Relaxed structures from a DFT study of S on Ir's site at the top of the slip by 1/6[11-2] on (111) in Ir (Fm-3m)

They can include metastable forms and reference structures, such as a clean host or a free molecule. Learned potentials proposed many of the starting structures, and made any amorphous part.

A guest at one site (Ir119S), relaxed in r2SCAN with the slip held:
120
Lattice="8.1569 -4.7094 0 0 9.4187 0 -0.571 1.2401 22.2693" pbc="T T T"
Ir 5.439 -1.569 1.07
Ir 1.36 0.785 1.07
Ir 4.078 0.785 1.075
Ir 6.798 0.784 1.072
Ir -0.001 3.14 1.073
Ir 2.719 3.139 1.071
Ir 5.439 3.14 1.072
Ir 1.36 5.495 1.071
Ir 4.079 5.495 1.073
Ir 6.796 5.494 1.071
Ir -0.001 7.848 1.071
Ir 2.719 7.848 1.073
Ir 4.077 -0.786 3.287
Ir 6.793 -0.783 3.3
Ir 0 1.571 3.284
Ir 2.718 1.57 3.295
Ir 5.437 1.571 3.286
Ir 1.359 3.924 3.287
Ir 4.078 3.923 3.286
Ir 6.803 3.928 3.302
Ir 0 6.279 3.289
Ir 2.719 6.275 3.301
Ir 5.438 6.279 3.289
Ir 1.361 8.634 3.285
Ir 6.8 -2.361 5.51
Ir 2.717 0.001 5.513
Ir 5.446 -0.004 5.501
Ir 1.359 2.353 5.513
Ir 4.077 2.354 5.508
Ir 6.795 2.352 5.512
Ir 0.004 4.71 5.515
Ir 2.721 4.717 5.502
Ir 5.435 4.709 5.513
Ir 1.356 7.069 5.511
Ir 4.08 7.069 5.514
Ir -0.005 9.416 5.501
Ir 5.444 -1.565 7.727
Ir 1.363 0.788 7.726
Ir 4.072 0.776 7.708
Ir 6.799 0.787 7.721
Ir 0.018 3.123 7.739
Ir 2.707 3.139 7.708
Ir 5.42 3.13 7.724
Ir 1.368 5.498 7.727
Ir 4.081 5.493 7.723
Ir 6.8 5.492 7.727
Ir -0.001 7.851 7.729
Ir 2.713 7.873 7.739
Ir 4.051 -0.864 9.915
Ir 6.771 -0.787 9.933
Ir 5.405 1.527 9.917
Ir -0.045 1.554 9.92
Ir 1.273 3.943 9.914
Ir 4.022 3.916 9.919
Ir 6.777 3.913 9.938
Ir -0.031 6.274 9.938
Ir 2.706 6.258 9.931
Ir 5.415 6.256 9.936
Ir 1.323 8.605 9.922
S 3.118 1.791 10.396
Ir 7.585 -1.905 12.248
Ir 0.776 0.449 12.237
Ir 2.124 2.83 12.246
Ir 2.142 7.521 12.247
Ir 4.874 -1.897 12.263
Ir 3.51 0.423 12.25
Ir 6.232 0.449 12.262
Ir 4.9 2.827 12.296
Ir 7.581 2.808 12.263
Ir 0.795 5.167 12.263
Ir 3.505 5.174 12.261
Ir 6.222 5.162 12.263
Ir 7.588 -3.466 14.464
Ir 3.505 -1.123 14.483
Ir 6.226 -1.115 14.466
Ir 2.142 1.237 14.462
Ir 4.867 1.24 14.472
Ir 7.587 1.239 14.467
Ir 0.78 3.597 14.483
Ir 3.508 3.594 14.472
Ir 6.236 3.601 14.48
Ir 2.147 5.95 14.466
Ir 4.867 5.951 14.466
Ir 0.793 8.305 14.464
Ir 6.226 -2.683 16.684
Ir 2.147 -0.328 16.679
Ir 4.866 -0.329 16.682
Ir 7.584 -0.327 16.687
Ir 0.789 2.023 16.681
Ir 3.508 2.026 16.684
Ir 6.225 2.026 16.682
Ir 2.149 4.378 16.683
Ir 4.867 4.38 16.682
Ir 7.588 4.381 16.686
Ir 0.79 6.733 16.684
Ir 3.507 6.73 16.688
Ir 4.868 -1.9 18.906
Ir 7.585 -1.9 18.904
Ir 0.789 0.455 18.904
Ir 3.508 0.454 18.903
Ir 6.228 0.454 18.903
Ir 2.149 2.81 18.904
Ir 4.866 2.809 18.903
Ir 7.586 2.81 18.902
Ir 0.788 5.165 18.906
Ir 3.507 5.167 18.901
Ir 6.226 5.164 18.905
Ir 2.146 7.521 18.906
Ir 7.586 -3.469 21.124
Ir 3.508 -1.114 21.124
Ir 6.227 -1.115 21.122
Ir 2.148 1.241 21.12
Ir 4.866 1.242 21.123
Ir 7.586 1.241 21.125
Ir 0.789 3.595 21.12
Ir 3.507 3.593 21.119
Ir 6.226 3.595 21.122
Ir 2.148 5.948 21.122
Ir 4.866 5.949 21.124
Ir 0.789 8.304 21.124

A guest at one site (Ir119S), relaxed in r2SCAN with the slip held:
120
Lattice="8.1569 -4.7094 0 0 9.4187 0 -0.571 1.2401 22.2693" pbc="T T T"
Ir 5.433 -1.568 1.077
Ir 1.359 0.785 1.07
Ir 4.078 0.787 1.063
Ir 6.797 0.785 1.069
Ir 0 3.139 1.064
Ir 2.719 3.138 1.063
Ir 5.443 3.142 1.08
Ir 1.359 5.491 1.079
Ir 4.078 5.494 1.069
Ir 6.798 5.494 1.063
Ir 0.001 7.849 1.063
Ir 2.718 7.848 1.063
Ir 4.083 -0.787 3.277
Ir 6.802 -0.784 3.289
Ir 0.001 1.57 3.285
Ir 2.716 1.568 3.285
Ir 5.434 1.566 3.288
Ir 1.36 3.93 3.277
Ir 4.073 3.923 3.289
Ir 6.794 3.922 3.279
Ir -0.002 6.283 3.289
Ir 2.722 6.282 3.288
Ir 5.441 6.276 3.288
Ir 1.36 8.635 3.285
Ir 6.819 -2.367 5.514
Ir 2.715 0.002 5.494
Ir 5.435 -0.002 5.505
Ir 4.058 2.342 5.512
Ir 1.359 2.353 5.493
Ir 6.797 2.355 5.506
Ir 0.004 4.709 5.507
Ir 2.716 4.708 5.506
Ir 5.438 4.708 5.505
Ir 1.36 7.089 5.514
Ir 4.08 7.068 5.507
Ir 0.004 9.42 5.496
Ir 5.444 -1.574 7.721
Ir 4.081 0.77 7.707
Ir 6.792 0.779 7.725
Ir 2.709 3.147 7.707
Ir 5.43 3.134 7.718
Ir -0.002 3.157 7.704
Ir 1.36 5.501 7.721
Ir 4.071 5.49 7.725
Ir 6.782 5.479 7.699
Ir -0.021 7.841 7.699
Ir 2.735 7.838 7.705
S 1.405 0.822 8.374
Ir 4.084 -0.789 9.923
Ir 6.793 -0.782 9.94
Ir 5.452 1.566 9.93
Ir 1.36 3.933 9.923
Ir 4.085 3.939 9.931
Ir 6.793 3.921 9.909
Ir -0.004 6.27 9.925
Ir 2.72 6.274 9.94
Ir 5.427 6.28 9.924
Ir 1.35 8.574 9.95
Ir -0.058 1.59 9.956
Ir 2.783 1.607 9.991
Ir 7.59 2.812 12.245
Ir 6.23 5.168 12.243
Ir 4.866 -1.902 12.261
Ir 7.586 -1.884 12.285
Ir 3.509 0.445 12.28
Ir 0.787 0.454 12.28
Ir 6.222 0.457 12.262
Ir 2.14 2.816 12.279
Ir 4.862 2.807 12.257
Ir 0.786 5.164 12.261
Ir 3.507 5.159 12.261
Ir 2.161 7.513 12.284
Ir 7.586 -3.47 14.465
Ir 3.51 -1.116 14.478
Ir 6.224 -1.115 14.468
Ir 2.148 1.24 14.472
Ir 4.867 1.24 14.468
Ir 7.584 1.243 14.464
Ir 0.789 3.598 14.477
Ir 3.508 3.596 14.468
Ir 6.228 3.597 14.459
Ir 2.147 5.949 14.467
Ir 4.868 5.946 14.464
Ir 0.787 8.304 14.464
Ir 6.225 -2.685 16.681
Ir 2.148 -0.331 16.682
Ir 4.869 -0.329 16.685
Ir 7.585 -0.328 16.682
Ir 0.788 2.024 16.684
Ir 3.509 2.026 16.683
Ir 6.226 2.026 16.679
Ir 2.149 4.381 16.681
Ir 4.867 4.379 16.682
Ir 7.584 4.378 16.68
Ir 0.787 6.736 16.684
Ir 3.508 6.732 16.683
Ir 4.866 -1.9 18.904
Ir 7.587 -1.9 18.899
Ir 0.788 0.456 18.9
Ir 3.506 0.456 18.902
Ir 6.227 0.457 18.903
Ir 2.148 2.809 18.9
Ir 4.868 2.81 18.903
Ir 7.586 2.81 18.903
Ir 0.788 5.164 18.903
Ir 3.508 5.164 18.904
Ir 6.227 5.165 18.902
Ir 2.148 7.519 18.903
Ir 7.586 -3.469 21.118
Ir 3.509 -1.115 21.12
Ir 6.227 -1.114 21.12
Ir 2.147 1.24 21.119
Ir 4.867 1.24 21.12
Ir 7.586 1.241 21.12
Ir 0.788 3.596 21.118
Ir 3.508 3.595 21.12
Ir 6.226 3.595 21.12
Ir 2.149 5.95 21.12
Ir 4.866 5.949 21.121
Ir 0.788 8.302 21.12

A guest at one site (Ir119S), relaxed in r2SCAN with the slip held:
120
Lattice="8.1569 -4.7094 0 0 9.4187 0 -0.571 1.2401 22.2693" pbc="T T T"
Ir 5.44 -1.574 1.07
Ir 1.36 0.786 1.066
Ir 4.084 0.781 1.058
Ir 6.802 0.785 1.07
Ir 0.001 3.14 1.066
Ir 2.718 3.139 1.067
Ir 5.435 3.135 1.069
Ir 1.36 5.501 1.058
Ir 4.074 5.494 1.07
Ir 6.792 5.49 1.06
Ir -0.002 7.853 1.07
Ir 2.721 7.854 1.069
Ir 4.079 -0.782 3.287
Ir 6.819 -0.798 3.293
Ir 0.002 1.57 3.271
Ir 2.717 1.57 3.27
Ir 5.437 1.568 3.287
Ir 1.36 3.925 3.27
Ir 4.057 3.911 3.294
Ir 6.797 3.928 3.287
Ir 0.002 6.279 3.287
Ir 2.717 6.278 3.288
Ir 5.439 6.277 3.287
Ir 1.359 8.658 3.293
Ir 6.778 -2.362 5.489
Ir 2.738 -0.004 5.488
Ir 5.446 -0.004 5.509
Ir 4.099 2.345 5.489
Ir 6.799 2.353 5.514
Ir 0.003 4.729 5.487
Ir 2.72 4.731 5.488
Ir 5.429 4.704 5.508
Ir 1.36 7.073 5.509
Ir 4.078 7.067 5.513
Ir -0.017 9.409 5.489
S 1.35 2.342 6.079
Ir 5.436 -1.569 7.734
Ir 1.362 0.741 7.741
Ir 4.083 0.785 7.716
Ir 6.796 0.785 7.735
Ir 5.442 3.139 7.733
Ir -0.034 3.162 7.738
Ir 2.749 3.159 7.735
Ir 1.361 5.499 7.715
Ir 4.08 5.497 7.733
Ir 6.791 5.492 7.714
Ir -0.002 7.847 7.734
Ir 2.72 7.848 7.736
Ir 4.073 -0.781 9.934
Ir 0.001 1.569 9.949
Ir 2.724 1.569 9.947
Ir 5.436 1.575 9.938
Ir 1.36 3.929 9.947
Ir 6.8 3.925 9.931
Ir 0 6.273 9.933
Ir 2.722 6.274 9.936
Ir 5.44 6.282 9.932
Ir 6.778 -0.783 9.966
Ir 4.099 3.936 9.963
Ir 1.352 8.616 9.968
Ir 4.867 -1.899 12.258
Ir 7.588 -1.9 12.261
Ir 0.788 0.457 12.261
Ir 3.507 0.454 12.259
Ir 6.225 0.46 12.27
Ir 2.15 2.811 12.26
Ir 4.866 2.809 12.268
Ir 7.586 2.809 12.258
Ir 0.788 5.165 12.259
Ir 3.505 5.163 12.267
Ir 6.226 5.166 12.256
Ir 2.151 7.515 12.271
Ir 7.585 -3.47 14.465
Ir 3.509 -1.115 14.465
Ir 6.225 -1.115 14.465
Ir 2.148 1.24 14.464
Ir 4.867 1.239 14.468
Ir 7.586 1.241 14.464
Ir 0.79 3.595 14.466
Ir 3.508 3.594 14.467
Ir 6.227 3.596 14.463
Ir 4.868 5.949 14.467
Ir 2.147 5.95 14.464
Ir 0.788 8.305 14.468
Ir 6.227 -2.684 16.681
Ir 2.148 -0.33 16.682
Ir 4.867 -0.33 16.683
Ir 7.587 -0.33 16.678
Ir 0.789 2.026 16.678
Ir 3.506 2.026 16.681
Ir 6.226 2.026 16.68
Ir 2.147 4.379 16.679
Ir 4.868 4.379 16.682
Ir 7.586 4.38 16.681
Ir 0.788 6.733 16.682
Ir 3.508 6.735 16.68
Ir 4.865 -1.9 18.901
Ir 7.586 -1.9 18.899
Ir 0.789 0.455 18.901
Ir 3.509 0.455 18.9
Ir 6.226 0.456 18.901
Ir 2.148 2.809 18.901
Ir 4.868 2.809 18.901
Ir 7.585 2.811 18.901
Ir 0.788 5.165 18.899
Ir 3.508 5.165 18.9
Ir 6.225 5.164 18.901
Ir 2.149 7.52 18.902
Ir 7.586 -3.468 21.113
Ir 3.507 -1.115 21.119
Ir 6.227 -1.115 21.114
Ir 2.147 1.241 21.113
Ir 4.864 1.242 21.128
Ir 7.587 1.24 21.113
Ir 0.788 3.595 21.12
Ir 3.506 3.596 21.113
Ir 6.226 3.594 21.119
Ir 2.147 5.948 21.113
Ir 4.871 5.952 21.129
Ir 0.788 8.301 21.129

A guest at one site (Ir119S), relaxed in r2SCAN with the slip held:
120
Lattice="8.1569 -4.7094 0 0 9.4187 0 -0.571 1.2401 22.2693" pbc="T T T"
Ir 5.439 -1.571 1.073
Ir 1.325 0.765 1.079
Ir 4.115 0.763 1.069
Ir 6.8 0.784 1.074
Ir -0.005 3.141 1.095
Ir 5.444 3.143 1.094
Ir 2.719 3.182 1.073
Ir 1.358 5.496 1.073
Ir 4.079 5.496 1.074
Ir 6.794 5.495 1.075
Ir -0.001 7.848 1.074
Ir 2.718 7.842 1.095
S 2.739 1.574 2.73
Ir 4.075 -0.805 3.325
Ir 6.788 -0.78 3.304
Ir -0.022 1.581 3.324
Ir 5.455 1.58 3.325
Ir 1.338 3.932 3.324
Ir 4.095 3.934 3.323
Ir 6.805 3.929 3.304
Ir 0 6.279 3.298
Ir 2.717 6.269 3.303
Ir 5.436 6.279 3.298
Ir 1.358 8.612 3.324
Ir 6.8 -2.353 5.526
Ir 2.719 -0.003 5.544
Ir 5.416 0.013 5.52
Ir 1.361 2.355 5.541
Ir 4.075 2.353 5.544
Ir 6.796 2.357 5.525
Ir -0.001 4.707 5.526
Ir 2.719 4.684 5.519
Ir 5.439 4.707 5.525
Ir 1.362 7.066 5.525
Ir 4.076 7.064 5.525
Ir 0.021 9.432 5.52
Ir 5.434 -1.57 7.74
Ir 1.363 0.787 7.742
Ir 4.077 0.785 7.744
Ir 6.793 0.789 7.74
Ir 2.718 3.138 7.743
Ir 5.447 3.146 7.748
Ir 1.358 5.49 7.74
Ir 4.08 5.489 7.739
Ir 6.8 5.499 7.74
Ir 0.005 7.848 7.74
Ir -0.008 3.143 7.751
Ir 2.717 7.841 7.751
Ir 6.8 -0.788 9.935
Ir 2.72 1.571 9.943
Ir 5.436 1.571 9.949
Ir 1.36 3.925 9.949
Ir 6.795 3.924 9.934
Ir 0.001 6.278 9.945
Ir 2.717 6.282 9.934
Ir 5.438 6.28 9.945
Ir 4.079 -0.785 9.951
Ir 0.001 1.567 9.951
Ir 4.079 3.923 9.951
Ir 1.358 8.636 9.951
Ir 4.868 -1.902 12.267
Ir 7.585 -1.898 12.266
Ir 0.788 0.455 12.269
Ir 3.506 0.456 12.269
Ir 6.227 0.457 12.264
Ir 2.147 2.809 12.262
Ir 4.868 2.809 12.266
Ir 7.586 2.81 12.263
Ir 0.789 5.164 12.268
Ir 3.509 5.165 12.265
Ir 6.226 5.165 12.262
Ir 2.148 7.52 12.266
Ir 7.584 -3.468 14.469
Ir 3.508 -1.113 14.469
Ir 6.227 -1.116 14.467
Ir 2.147 1.24 14.47
Ir 4.867 1.24 14.47
Ir 7.587 1.24 14.468
Ir 0.79 3.595 14.47
Ir 3.507 3.595 14.47
Ir 6.226 3.594 14.468
Ir 4.867 5.949 14.469
Ir 2.148 5.95 14.468
Ir 0.788 8.304 14.468
Ir 6.227 -2.684 16.684
Ir 2.148 -0.332 16.685
Ir 4.867 -0.329 16.685
Ir 7.585 -0.329 16.684
Ir 0.789 2.025 16.684
Ir 3.507 2.025 16.682
Ir 6.226 2.025 16.684
Ir 2.148 4.38 16.684
Ir 4.868 4.38 16.685
Ir 7.586 4.38 16.683
Ir 0.788 6.734 16.685
Ir 3.508 6.734 16.683
Ir 4.867 -1.9 18.904
Ir 7.587 -1.9 18.906
Ir 0.789 0.456 18.906
Ir 3.507 0.456 18.906
Ir 6.233 0.452 18.897
Ir 2.147 2.81 18.904
Ir 4.866 2.81 18.906
Ir 7.586 2.81 18.904
Ir 0.79 5.164 18.906
Ir 3.507 5.163 18.907
Ir 6.222 5.162 18.899
Ir 2.148 7.526 18.897
Ir 7.575 -3.476 21.106
Ir 3.507 -1.112 21.127
Ir 6.228 -1.117 21.127
Ir 2.148 1.236 21.115
Ir 4.88 1.233 21.103
Ir 7.588 1.239 21.128
Ir 0.784 3.597 21.115
Ir 3.511 3.597 21.114
Ir 6.224 3.594 21.126
Ir 4.865 5.949 21.127
Ir 2.148 5.963 21.104
Ir 0.788 8.307 21.128

A guest at one site (Ir119S), relaxed in r2SCAN with the slip held:
120
Lattice="8.1569 -4.7094 0 0 9.4187 0 -0.571 1.2401 22.2693" pbc="T T T"
S 1.373 0.775 0.508
Ir 5.429 -1.565 1.084
Ir 4.094 0.796 1.104
Ir 6.797 0.786 1.078
Ir 2.736 3.149 1.103
Ir 5.446 3.145 1.085
Ir -0.021 3.152 1.105
Ir 1.358 5.486 1.083
Ir 4.076 5.495 1.078
Ir 6.779 5.507 1.105
Ir 0 7.831 1.104
Ir 2.718 7.829 1.107
Ir 4.056 -0.772 3.298
Ir 6.796 -0.787 3.304
Ir 0.003 1.567 3.318
Ir 2.718 1.57 3.321
Ir 5.436 1.572 3.303
Ir 1.358 3.899 3.297
Ir 4.08 3.922 3.303
Ir 6.82 3.938 3.298
Ir 0.003 6.28 3.302
Ir 2.717 6.279 3.304
Ir 5.44 6.282 3.303
Ir 1.359 8.635 3.321
Ir 6.791 -2.351 5.534
Ir 2.719 0 5.527
Ir 5.435 0.004 5.523
Ir 1.36 2.354 5.525
Ir 4.084 2.359 5.534
Ir 6.802 2.354 5.523
Ir -0.002 4.705 5.523
Ir 2.721 4.705 5.522
Ir 5.441 4.714 5.523
Ir 1.359 7.057 5.534
Ir 4.073 7.064 5.523
Ir 0.001 9.42 5.526
Ir 5.442 -1.571 7.73
Ir 1.36 0.785 7.738
Ir 4.078 0.784 7.746
Ir 6.797 0.785 7.74
Ir 0.001 3.138 7.745
Ir 2.717 3.139 7.746
Ir 5.434 3.137 7.73
Ir 1.36 5.498 7.73
Ir 4.079 5.494 7.74
Ir 6.798 5.493 7.744
Ir 0.001 7.851 7.745
Ir 2.718 7.85 7.745
Ir 4.077 -0.787 9.944
Ir 6.797 -0.784 9.944
Ir -0.001 1.57 9.941
Ir 2.719 1.571 9.945
Ir 5.44 1.571 9.943
Ir 1.357 3.924 9.945
Ir 4.079 3.924 9.942
Ir 6.798 3.925 9.944
Ir 0.001 6.277 9.941
Ir 2.72 6.278 9.943
Ir 5.437 6.28 9.942
Ir 1.36 8.634 9.945
Ir 4.869 -1.901 12.262
Ir 7.588 -1.899 12.266
Ir 0.789 0.456 12.264
Ir 3.508 0.457 12.266
Ir 6.225 0.455 12.263
Ir 2.148 2.808 12.268
Ir 4.867 2.81 12.263
Ir 7.587 2.81 12.263
Ir 0.788 5.166 12.263
Ir 3.507 5.164 12.262
Ir 6.224 5.164 12.263
Ir 2.146 7.52 12.263
Ir 7.586 -3.469 14.466
Ir 3.507 -1.115 14.467
Ir 6.225 -1.115 14.468
Ir 2.149 1.241 14.467
Ir 4.867 1.241 14.468
Ir 7.585 1.239 14.467
Ir 0.788 3.596 14.467
Ir 3.509 3.596 14.47
Ir 6.227 3.595 14.466
Ir 2.149 5.948 14.467
Ir 4.866 5.951 14.467
Ir 0.788 8.303 14.467
Ir 6.227 -2.685 16.684
Ir 2.147 -0.328 16.684
Ir 4.872 -0.333 16.675
Ir 7.588 -0.331 16.684
Ir 0.787 2.025 16.682
Ir 3.507 2.026 16.684
Ir 6.227 2.024 16.682
Ir 2.147 4.379 16.686
Ir 4.863 4.377 16.676
Ir 7.586 4.38 16.684
Ir 0.788 6.741 16.676
Ir 3.507 6.735 16.682
Ir 4.869 -1.901 18.907
Ir 7.581 -1.896 18.895
Ir 3.52 0.448 18.884
Ir 0.789 0.451 18.894
Ir 6.229 0.454 18.908
Ir 2.152 2.812 18.895
Ir 4.865 2.809 18.907
Ir 7.585 2.812 18.908
Ir 0.788 5.178 18.886
Ir 3.505 5.164 18.908
Ir 6.214 5.157 18.884
Ir 2.148 7.522 18.908
Ir 7.55 -3.49 21.123
Ir 3.509 -1.117 21.123
Ir 6.222 -1.112 21.144
Ir 2.186 1.219 21.118
Ir 4.869 1.241 21.123
Ir 7.584 1.242 21.124
Ir 0.787 3.638 21.126
Ir 3.513 3.598 21.144
Ir 6.226 3.593 21.122
Ir 2.15 5.951 21.124
Ir 4.864 5.95 21.124
Ir 0.788 8.298 21.143

A guest at one site (Ir119S), relaxed in r2SCAN with the slip held:
120
Lattice="8.1569 -4.7094 0 0 9.4187 0 -0.571 1.2401 22.2693" pbc="T T T"
Ir 5.439 -1.57 1.077
Ir 1.36 0.785 1.077
Ir 4.079 0.784 1.079
Ir 6.797 0.784 1.078
Ir -0.001 3.14 1.079
Ir 2.719 3.139 1.079
Ir 5.438 3.14 1.078
Ir 1.36 5.496 1.077
Ir 4.079 5.496 1.077
Ir 6.797 5.494 1.079
Ir -0.002 7.848 1.077
Ir 2.719 7.848 1.081
Ir 4.077 -0.785 3.293
Ir 6.795 -0.784 3.304
Ir 0 1.572 3.291
Ir 2.719 1.57 3.299
Ir 5.437 1.572 3.293
Ir 1.359 3.925 3.293
Ir 4.078 3.923 3.293
Ir 6.803 3.926 3.305
Ir -0.001 6.279 3.296
Ir 2.719 6.273 3.307
Ir 5.438 6.279 3.294
Ir 1.361 8.635 3.291
Ir 6.797 -2.359 5.52
Ir 2.718 0.002 5.515
Ir 5.449 -0.005 5.506
Ir 1.36 2.355 5.52
Ir 4.077 2.355 5.517
Ir 6.794 2.352 5.518
Ir 0.004 4.709 5.521
Ir 2.721 4.715 5.51
Ir 5.434 4.71 5.516
Ir 1.357 7.067 5.517
Ir 4.079 7.068 5.521
Ir -0.007 9.415 5.503
Ir 5.443 -1.575 7.737
Ir 1.351 0.785 7.71
Ir 4.077 0.79 7.689
Ir 6.803 0.783 7.733
Ir 0.026 3.129 7.747
Ir 2.707 3.142 7.744
Ir 5.415 3.141 7.734
Ir 1.368 5.496 7.734
Ir 4.082 5.491 7.73
Ir 6.803 5.491 7.735
Ir 0 7.848 7.728
Ir 2.709 7.865 7.733
Ir 4.048 -0.805 9.924
Ir 6.769 -0.775 9.94
Ir -0.054 1.609 9.935
Ir 5.405 1.624 9.926
Ir 6.78 3.929 9.94
Ir 1.279 3.982 9.923
Ir 4.013 3.966 9.948
Ir -0.032 6.32 9.95
Ir 2.713 6.291 9.937
Ir 5.413 6.279 9.939
Ir 1.3 8.68 9.925
S 3.15 1.284 10.239
Ir 2.138 2.836 12.231
Ir 4.88 -1.916 12.282
Ir 7.592 -1.898 12.259
Ir 3.507 0.439 12.323
Ir 0.778 0.454 12.253
Ir 6.225 0.454 12.265
Ir 4.881 2.816 12.287
Ir 7.582 2.811 12.275
Ir 0.794 5.161 12.262
Ir 3.507 5.169 12.271
Ir 6.222 5.164 12.266
Ir 2.14 7.522 12.257
Ir 7.586 -3.466 14.473
Ir 3.506 -1.132 14.498
Ir 6.224 -1.114 14.472
Ir 2.142 1.242 14.47
Ir 4.87 1.245 14.49
Ir 7.585 1.239 14.472
Ir 0.792 3.593 14.473
Ir 3.507 3.595 14.473
Ir 6.234 3.599 14.486
Ir 4.867 5.949 14.475
Ir 2.144 5.953 14.473
Ir 0.79 8.306 14.471
Ir 6.226 -2.682 16.691
Ir 2.146 -0.328 16.689
Ir 4.866 -0.329 16.691
Ir 7.592 -0.333 16.678
Ir 0.789 2.025 16.69
Ir 3.506 2.027 16.691
Ir 6.227 2.027 16.694
Ir 2.147 4.38 16.69
Ir 4.865 4.38 16.689
Ir 7.587 4.382 16.692
Ir 0.787 6.734 16.691
Ir 3.507 6.726 16.702
Ir 4.868 -1.9 18.912
Ir 7.584 -1.898 18.911
Ir 0.788 0.455 18.909
Ir 3.509 0.454 18.911
Ir 6.228 0.455 18.911
Ir 2.149 2.81 18.911
Ir 4.867 2.808 18.911
Ir 7.587 2.81 18.91
Ir 0.787 5.165 18.91
Ir 3.507 5.166 18.91
Ir 6.226 5.164 18.912
Ir 2.147 7.521 18.913
Ir 7.586 -3.469 21.13
Ir 3.508 -1.114 21.131
Ir 6.227 -1.115 21.128
Ir 2.148 1.242 21.126
Ir 4.865 1.242 21.131
Ir 7.587 1.241 21.13
Ir 0.789 3.595 21.127
Ir 3.507 3.594 21.126
Ir 6.226 3.594 21.129
Ir 2.148 5.948 21.129
Ir 4.867 5.95 21.131
Ir 0.789 8.305 21.13

A guest at one site (Ir119S), relaxed in r2SCAN with the slip held:
120
Lattice="8.1569 -4.7094 0 0 9.4187 0 -0.571 1.2401 22.2693" pbc="T T T"
Ir 5.442 -1.571 1.065
Ir 1.36 0.788 1.07
Ir 4.079 0.788 1.07
Ir 6.797 0.785 1.069
Ir 0.001 3.139 1.07
Ir 2.719 3.138 1.071
Ir 5.434 3.137 1.067
Ir 1.359 5.49 1.077
Ir 4.08 5.494 1.069
Ir 6.797 5.496 1.069
Ir 0 7.85 1.067
Ir 2.719 7.849 1.068
Ir 4.09 -0.792 3.269
Ir 6.799 -0.784 3.293
Ir -0.004 1.57 3.292
Ir 2.722 1.568 3.293
Ir 5.436 1.571 3.295
Ir 1.36 3.93 3.28
Ir 4.077 3.926 3.294
Ir 6.786 3.917 3.267
Ir -0.001 6.284 3.29
Ir 2.72 6.283 3.29
Ir 5.44 6.28 3.293
Ir 1.359 8.631 3.271
Ir 6.806 -2.35 5.534
Ir 2.741 0 5.494
Ir 5.437 -0.003 5.514
Ir 6.79 2.345 5.504
Ir 1.36 2.393 5.518
Ir 4.069 2.359 5.538
Ir -0.001 4.709 5.515
Ir 2.72 4.708 5.515
Ir 5.438 4.709 5.514
Ir 1.362 7.042 5.503
Ir 4.086 7.057 5.506
Ir -0.026 9.417 5.487
S 1.342 0.374 7.334
Ir 5.426 -1.55 7.742
Ir 6.8 0.817 7.73
Ir 0 3.183 7.742
Ir 2.726 3.183 7.745
Ir 5.452 3.164 7.74
Ir 1.361 5.512 7.734
Ir 4.075 5.525 7.732
Ir -0.004 7.882 7.745
Ir 4.106 0.844 7.763
Ir 6.777 5.557 7.758
Ir 2.724 7.892 7.752
Ir 4.058 -0.76 9.942
Ir 6.794 -0.79 9.939
Ir 0.014 1.575 9.942
Ir 2.71 1.571 9.942
Ir 5.445 1.571 9.946
Ir 1.362 3.893 9.928
Ir 4.083 3.925 9.942
Ir 6.813 3.946 9.937
Ir -0.003 6.279 9.93
Ir 2.718 6.277 9.938
Ir 5.432 6.275 9.944
Ir 1.358 8.624 10.001
Ir 4.866 -1.897 12.26
Ir 7.585 -1.905 12.263
Ir 0.794 0.463 12.258
Ir 3.509 0.453 12.271
Ir 6.223 0.459 12.262
Ir 2.145 2.815 12.266
Ir 4.864 2.808 12.261
Ir 7.588 2.808 12.256
Ir 0.789 5.165 12.251
Ir 3.509 5.159 12.261
Ir 6.226 5.166 12.261
Ir 2.15 7.516 12.278
Ir 7.585 -3.471 14.467
Ir 3.508 -1.115 14.469
Ir 6.23 -1.115 14.462
Ir 2.148 1.24 14.468
Ir 4.867 1.241 14.468
Ir 7.586 1.24 14.461
Ir 0.787 3.595 14.463
Ir 3.507 3.595 14.467
Ir 6.227 3.595 14.466
Ir 4.867 5.949 14.464
Ir 2.148 5.95 14.461
Ir 0.786 8.304 14.469
Ir 6.225 -2.684 16.682
Ir 2.149 -0.33 16.683
Ir 4.867 -0.329 16.683
Ir 7.587 -0.33 16.679
Ir 0.788 2.025 16.68
Ir 3.509 2.026 16.68
Ir 6.228 2.024 16.681
Ir 2.147 4.378 16.682
Ir 4.867 4.381 16.681
Ir 7.585 4.379 16.682
Ir 0.788 6.734 16.68
Ir 3.507 6.734 16.679
Ir 4.868 -1.901 18.9
Ir 7.587 -1.899 18.902
Ir 0.788 0.457 18.899
Ir 3.507 0.456 18.903
Ir 6.227 0.456 18.903
Ir 2.147 2.809 18.903
Ir 4.866 2.81 18.901
Ir 7.586 2.809 18.902
Ir 0.788 5.166 18.9
Ir 3.507 5.163 18.903
Ir 6.226 5.164 18.902
Ir 2.148 7.519 18.902
Ir 7.587 -3.47 21.119
Ir 3.507 -1.115 21.12
Ir 6.225 -1.114 21.122
Ir 2.147 1.24 21.118
Ir 4.866 1.24 21.119
Ir 7.587 1.241 21.12
Ir 0.788 3.595 21.12
Ir 3.508 3.595 21.123
Ir 6.226 3.595 21.119
Ir 2.147 5.95 21.12
Ir 4.868 5.949 21.119
Ir 0.789 8.303 21.121
